Relaxed point defects in K4MnF6 (R-3c)

Each is one defect in a periodic cell, named by the atoms that it adds and removes. Nearby atoms may have rearranged, and its site needn't be the most stable one. Unless it was free, the lattice is the bulk crystal's, which may come from another functional.

One Mn vacancy (F36K24Mn5, net moment 23 μB), relaxed in r2SCAN+U:
65
Lattice="-5.0613 -8.7664 0 -5.0613 8.7664 0 0 -17.5329 -12.6283" pbc="T T T"
F -3.382 -20.722 -11.782
F -6.051 -21.543 -11.697
K -8.881 -14.812 -11.733
F -5.544 -18.957 -11.624
K -2.85 -17.817 -11.586
K -3.349 -11.126 -11.553
K -5.172 -14.732 -11.47
F -8.016 -17.222 -11.214
F -1.24 -15.821 -11.236
F -5.805 -10.568 -11.134
Mn -5.046 -20.426 -10.589
K -5.011 -8.647 -9.703
F -4.369 -13.095 -9.619
F -4.093 -16.065 -9.541
F -6.821 -14.772 -9.497
F -9.575 -13.121 -9.524
F -4.093 -19.266 -9.439
K -1.941 -14.28 -9.418
K -6.87 -12.027 -9.439
K -6.407 -17.507 -9.334
F -1.683 -11.433 -9.326
Mn -5.07 -14.616 -8.337
F -6.128 -10.086 -7.604
F -3.348 -8.982 -7.549
F -5.688 -7.124 -7.534
K -3.729 -11.642 -7.425
K -5.109 -2.995 -7.397
K -8.222 -8.442 -7.343
K -3.192 -6.19 -7.284
F -3.337 -14.388 -7.118
F -6.093 -13.204 -7.1
F -5.73 -16.181 -7.037
Mn -5.061 -8.767 -6.314
F -4.389 -1.354 -5.589
F -4.027 -4.331 -5.528
F -6.783 -3.146 -5.51
K -6.929 -11.344 -5.343
K -1.9 -9.093 -5.284
K -5.011 -14.538 -5.23
K -6.392 -5.892 -5.203
F -4.434 -10.411 -5.094
F -6.773 -8.553 -5.078
F -3.993 -7.448 -5.023
Mn -5.05 -2.919 -4.291
F -8.439 -6.102 -3.301
K -3.713 -0.028 -3.291
K -3.251 -5.507 -3.187
K -8.18 -3.255 -3.21
F -6.028 1.733 -3.188
F -0.546 -4.412 -3.104
F -3.299 -2.763 -3.128
F -6.027 -1.469 -3.088
F -5.753 -4.44 -3.009
K -5.11 -8.889 -2.925
Mn -5.076 2.891 -2.039
F -4.317 -6.968 -1.493
F -8.879 -1.714 -1.391
F -2.104 -0.311 -1.412
K -4.953 -2.804 -1.158
K -6.773 -6.41 -1.075
K -7.271 0.282 -1.039
F -4.578 1.421 -1.003
K -1.243 -2.722 -0.896
F -4.073 4.007 -0.931
F -6.741 3.187 -0.846
